Relaxed crystal structures

CoBe12 (I4/mmm), relaxed in r2SCAN:
{"group": "I4/mmm", "cell": {"a": 7.144, "c": 4.076}, "sites": [["Co", "2a", 0, 0, 0], ["Be", "8f", 0.25, 0.25, 0.25], ["Be", "8i", 0.3449, 0, 0], ["Be", "8j", 0.2875, 0.5, 0]]}

PtBe12 (I4/mmm), relaxed in r2SCAN:
{"group": "I4/mmm", "cell": {"a": 7.231, "c": 4.178}, "sites": [["Pt", "2a", 0, 0, 0], ["Be", "8f", 0.25, 0.25, 0.25], ["Be", "8i", 0.3488, 0, 0], ["Be", "8j", 0.2759, 0.5, 0]]}

BaPt12 (I4/mmm), relaxed in r2SCAN:
{"group": "I4/mmm", "cell": {"a": 9.144, "c": 5.386}, "sites": [["Ba", "2a", 0, 0, 0], ["Pt", "8f", 0.25, 0.25, 0.25], ["Pt", "8i", 0.3501, 0, 0], ["Pt", "8j", 0.2675, 0.5, 0]]}

YPt8Cu4 (I4/mmm), relaxed in r2SCAN:
{"group": "I4/mmm", "cell": {"a": 8.843, "c": 5.019}, "sites": [["Y", "2a", 0, 0, 0], ["Cu", "8f", 0.25, 0.25, 0.25], ["Pt", "8i", 0.3447, 0, 0], ["Pt", "8j", 0.2805, 0.5, 0]]}

Pt8Cu4Pb (I4/mmm), relaxed in r2SCAN:
{"group": "I4/mmm", "cell": {"a": 8.845, "c": 5.059}, "sites": [["Pb", "2a", 0, 0, 0], ["Cu", "8f", 0.25, 0.25, 0.25], ["Pt", "8i", 0.3448, 0, 0], ["Pt", "8j", 0.2787, 0.5, 0]]}

ZrPt12 (I4/mmm), relaxed in r2SCAN:
{"group": "I4/mmm", "cell": {"a": 8.896, "c": 5.486}, "sites": [["Zr", "2a", 0, 0, 0], ["Pt", "8f", 0.25, 0.25, 0.25], ["Pt", "8i", 0.3242, 0, 0], ["Pt", "8j", 0.2845, 0.5, 0]]}

ZrPt8Be4 (I4/mmm), relaxed in r2SCAN:
{"group": "I4/mmm", "cell": {"a": 8.337, "c": 5.142}, "sites": [["Zr", "2a", 0, 0, 0], ["Be", "8f", 0.25, 0.25, 0.25], ["Pt", "8i", 0.3254, 0, 0], ["Pt", "8j", 0.274, 0.5, 0]]}

ZrPt8Si4 (I4/mmm), relaxed in r2SCAN:
{"group": "I4/mmm", "cell": {"a": 8.596, "c": 5.348}, "sites": [["Zr", "2a", 0, 0, 0], ["Si", "8f", 0.25, 0.25, 0.25], ["Pt", "8i", 0.3122, 0, 0], ["Pt", "8j", 0.2715, 0.5, 0]]}

ThPt12 (I4/mmm), relaxed in r2SCAN:
{"group": "I4/mmm", "cell": {"a": 8.991, "c": 5.443}, "sites": [["Th", "2a", 0, 0, 0], ["Pt", "8f", 0.25, 0.25, 0.25], ["Pt", "8i", 0.3406, 0, 0], ["Pt", "8j", 0.2835, 0.5, 0]]}

ThIr4Pt8 (I4/mmm), relaxed in r2SCAN:
{"group": "I4/mmm", "cell": {"a": 8.969, "c": 5.354}, "sites": [["Th", "2a", 0, 0, 0], ["Ir", "8f", 0.25, 0.25, 0.25], ["Pt", "8i", 0.3408, 0, 0], ["Pt", "8j", 0.2824, 0.5, 0]]}

ThPd4Pt8 (I4/mmm), relaxed in r2SCAN:
{"group": "I4/mmm", "cell": {"a": 8.966, "c": 5.385}, "sites": [["Th", "2a", 0, 0, 0], ["Pd", "8f", 0.25, 0.25, 0.25], ["Pt", "8i", 0.3452, 0, 0], ["Pt", "8j", 0.2824, 0.5, 0]]}

LaPt12 (I4/mmm), relaxed in r2SCAN:
{"group": "I4/mmm", "cell": {"a": 9.022, "c": 5.42}, "sites": [["La", "2a", 0, 0, 0], ["Pt", "8f", 0.25, 0.25, 0.25], ["Pt", "8i", 0.3461, 0, 0], ["Pt", "8j", 0.2807, 0.5, 0]]}

ThPt12 (I4/mmm), relaxed in PBEsol:
{"group": "I4/mmm", "cell": {"a": 8.972, "c": 5.351}, "sites": [["Th", "2a", 0, 0, 0], ["Pt", "8f", 0.25, 0.25, 0.25], ["Pt", "8i", 0.344, 0, 0], ["Pt", "8j", 0.2843, 0.5, 0]]}

CePt12 (I4/mmm), relaxed in PBEsol:
{"group": "I4/mmm", "cell": {"a": 8.956, "c": 5.339}, "sites": [["Ce", "2a", 0, 0, 0], ["Pt", "8f", 0.25, 0.25, 0.25], ["Pt", "8i", 0.3445, 0, 0], ["Pt", "8j", 0.2848, 0.5, 0]]}

ThPt12 (Immm), relaxed in r2SCAN:
{"group": "Immm", "cell": {"a": 8.885, "b": 9.244, "c": 5.411}, "sites": [["Th", "2a", 0, 0, 0], ["Pt", "8k", 0.25, 0.25, 0.25], ["Pt", "4e", 0.3248, 0, 0], ["Pt", "4g", 0, 0.3398, 0], ["Pt", "4f", 0.2565, 0.5, 0], ["Pt", "4h", 0, 0.1823, 0.5]]}

ThPt12 (R-3m), relaxed in r2SCAN:
{"group": "R-3m", "cell": {"a": 5.422, "c": 26.698}, "sites": [["Th", "3a", 0, 0, 0], ["Pt", "6c", 0, 0, 0.3326], ["Pt", "18h", 0.4986, 0.5014, 0.0812], ["Pt", "3b", 0, 0, 0.5], ["Pt", "9d", 0.5, 0, 0.5]]}
